Relaxed structures: Fm-3m Li3Sb(110) on F-43m ZnS(110)

2 cells of Li3Sb(110) on 3 of ZnS(110), with [001] along [1-1-2]; the film is strained by +0.8% and +0.8% in the plane and +0.1% along its normal. The learned potential PET-MAD placed the film on the substrate, for up to three pairs of terminations. DFT then relaxed up to 6 Å on each side of the interface, with the rest of the substrate held and the rest of the film rigid, and the same atoms of each slab alone.

The interface (60 Li, 30 S, 20 Sb and 30 Zn atoms), relaxed in r2SCAN+rVV10:
140
Lattice="3.7975 5.3705 0 -7.595 5.3705 0 0 0 53.76" pbc="T T F"
S -3.799 4.121 6.802
S -0.002 4.121 6.802
S -3.799 9.491 6.802
Zn -1.902 3.067 7.367
Zn 1.896 3.067 7.367
Zn -1.902 8.438 7.367
Zn -3.796 5.366 8.742
Zn 0.002 5.366 8.742
Zn -3.796 10.737 8.742
S -1.898 1.343 8.844
S -5.695 6.714 8.844
S -1.898 6.714 8.844
Zn -1.898 2.696 10.75
Zn 1.9 2.696 10.75
S -3.796 4.047 10.701
S 0.001 4.047 10.701
Zn -1.898 8.066 10.75
S -3.796 9.418 10.701
Zn 0 0 12.621
S -1.899 1.343 12.621
Zn -3.798 5.37 12.621
Zn 0 5.37 12.621
S -5.696 6.713 12.621
S -1.899 6.713 12.621
Zn -1.899 2.685 14.519
Zn 1.899 2.685 14.519
S -3.797 4.028 14.519
S 0 4.028 14.519
Zn -1.899 8.056 14.519
S -3.798 9.398 14.519
Zn 0 0 16.418
S -1.899 1.343 16.418
Zn -3.798 5.37 16.418
Zn 0 5.37 16.418
S -5.696 6.713 16.418
S -1.899 6.713 16.418
Zn -1.899 2.685 18.317
Zn 1.899 2.685 18.317
S -3.797 4.028 18.317
S 0 4.028 18.317
Zn -1.899 8.056 18.317
S -3.798 9.398 18.317
Zn 0.003 0.004 20.175
Zn -3.756 5.367 20.241
Zn -0.036 5.37 20.217
S -5.682 6.686 20.163
S 1.88 6.692 20.229
S -1.887 6.759 20.244
Zn 1.843 2.733 21.992
S -3.769 9.332 22.05
S -0.087 3.977 22.071
Zn -1.979 2.616 22.174
S -3.732 4.12 22.213
Zn -1.76 8.063 22.187
Zn -0.056 0.374 23.412
S -5.719 6.784 23.855
Zn -0.069 5.023 24.141
Zn -3.698 5.593 24.083
S 1.764 6.559 24.088
S -1.705 6.866 24.143
Li -2.691 3.046 25.818
Li -4.985 8.121 25.867
Li -6.726 6.143 26.184
Li -1.814 8.54 26.288
Sb -0.06 3.467 26.364
Li -1.342 5.855 26.418
Li 1.671 5.662 26.487
Sb -4.03 5.522 26.662
Sb -3.993 9.849 28.402
Li -2.191 4.306 28.46
Sb -0.103 7.211 28.543
Li -1.054 1.837 28.555
Li -2.93 7.146 28.584
Li -5.711 7.257 28.56
Li 0.729 4.564 28.694
Li -5.024 4.392 28.752
Li -3.031 3.164 30.88
Sb -0.183 3.164 30.88
Li -6.828 5.85 30.88
Sb -3.98 5.85 30.88
Li -1.132 5.85 30.88
Li 1.716 5.85 30.88
Li -4.93 8.535 30.88
Li -2.082 8.535 30.88
Li -1.132 1.822 33.188
Li -4.93 4.507 33.188
Li -2.082 4.507 33.188
Li 0.767 4.507 33.188
Li -5.879 7.192 33.188
Li -3.031 7.192 33.188
Sb -0.183 7.192 33.188
Sb -3.98 9.877 33.188
Li -3.031 3.164 35.496
Sb -0.183 3.164 35.496
Li -6.828 5.85 35.496
Sb -3.98 5.85 35.496
Li -1.132 5.85 35.496
Li 1.716 5.85 35.496
Li -4.93 8.535 35.496
Li -2.082 8.535 35.496
Li -1.132 1.822 37.805
Li -4.93 4.507 37.805
Li -2.082 4.507 37.805
Li 0.767 4.507 37.805
Li -5.879 7.192 37.805
Li -3.031 7.192 37.805
Sb -0.183 7.192 37.805
Sb -3.98 9.877 37.805
Li -3.031 3.164 40.113
Sb -0.183 3.164 40.113
Li -6.828 5.85 40.113
Sb -3.98 5.85 40.113
Li -1.132 5.85 40.113
Li 1.716 5.85 40.113
Li -4.93 8.535 40.113
Li -2.082 8.535 40.113
Li -1.132 1.822 42.421
Li -4.93 4.507 42.421
Li -2.082 4.507 42.421
Li 0.767 4.507 42.421
Li -5.879 7.192 42.421
Li -3.031 7.192 42.421
Sb -0.183 7.192 42.421
Sb -3.98 9.877 42.421
Li -3.072 3.115 44.687
Li -6.87 5.8 44.687
Li -1.097 5.905 44.687
Li 1.709 5.855 44.702
Li -2.089 8.54 44.702
Li -4.894 8.59 44.687
Sb -0.185 3.168 44.816
Sb -3.983 5.853 44.816
Li -2.083 4.505 46.709
Li -5.88 7.19 46.709
Li -1.268 1.633 47.046
Li -5.066 4.318 47.046
Li 0.902 4.699 47.035
Sb -0.182 7.196 46.981
Li -2.896 7.385 47.035
Sb -3.979 9.881 46.981

The strained slab of Fm-3m Li3Sb(110) alone (60 Li and 20 Sb atoms), relaxed in r2SCAN+rVV10:
80
Lattice="3.7975 5.3705 0 -7.595 5.3705 0 0 0 34.56" pbc="T T F"
Li -1.267 5.65 6.846
Li -5.065 8.335 6.846
Li -2.898 3.343 6.853
Li -6.695 6.029 6.853
Sb -0.183 3.155 6.956
Sb -3.981 5.84 6.956
Li 1.713 5.836 7.207
Li -2.084 8.521 7.207
Sb -0.184 7.181 9.107
Sb -3.981 9.867 9.107
Li -1.092 1.868 9.238
Li 0.726 4.44 9.239
Li -2.079 4.5 9.181
Li -4.89 4.554 9.238
Li -3.071 7.125 9.239
Li -5.877 7.185 9.181
Li -3.032 3.154 11.51
Sb -0.184 3.154 11.51
Li -6.829 5.84 11.51
Sb -3.981 5.84 11.51
Li -1.133 5.84 11.51
Li 1.715 5.84 11.51
Li -4.931 8.525 11.51
Li -2.083 8.525 11.51
Li -1.133 1.812 13.818
Li -4.931 4.497 13.818
Li -2.083 4.497 13.818
Li 0.766 4.497 13.818
Li -5.88 7.182 13.818
Li -3.032 7.182 13.818
Sb -0.184 7.182 13.818
Sb -3.981 9.867 13.818
Li -3.032 3.154 16.127
Sb -0.184 3.154 16.127
Li -6.829 5.84 16.127
Sb -3.981 5.84 16.127
Li -1.133 5.84 16.127
Li 1.715 5.84 16.127
Li -4.931 8.525 16.127
Li -2.083 8.525 16.127
Li -1.133 1.812 18.435
Li -4.931 4.497 18.435
Li -2.083 4.497 18.435
Li 0.766 4.497 18.435
Li -5.88 7.182 18.435
Li -3.032 7.182 18.435
Sb -0.184 7.182 18.435
Sb -3.981 9.867 18.435
Li -3.032 3.154 20.743
Sb -0.184 3.154 20.743
Li -6.829 5.84 20.743
Sb -3.981 5.84 20.743
Li -1.133 5.84 20.743
Li 1.715 5.84 20.743
Li -4.931 8.525 20.743
Li -2.083 8.525 20.743
Li -1.133 1.812 23.051
Li -4.931 4.497 23.051
Li -2.083 4.497 23.051
Li 0.766 4.497 23.051
Li -5.88 7.182 23.051
Li -3.032 7.182 23.051
Sb -0.184 7.182 23.051
Sb -3.981 9.867 23.051
Li -3.073 3.105 25.317
Li -6.871 5.79 25.317
Li 1.708 5.845 25.332
Li -1.098 5.895 25.317
Li -2.09 8.53 25.332
Li -4.896 8.58 25.317
Sb -0.186 3.158 25.446
Sb -3.984 5.843 25.446
Li -2.084 4.495 27.339
Li -5.881 7.18 27.339
Sb -0.183 7.186 27.612
Sb -3.98 9.871 27.612
Li -1.269 1.623 27.676
Li -5.067 4.309 27.676
Li 0.901 4.689 27.665
Li -2.897 7.375 27.665
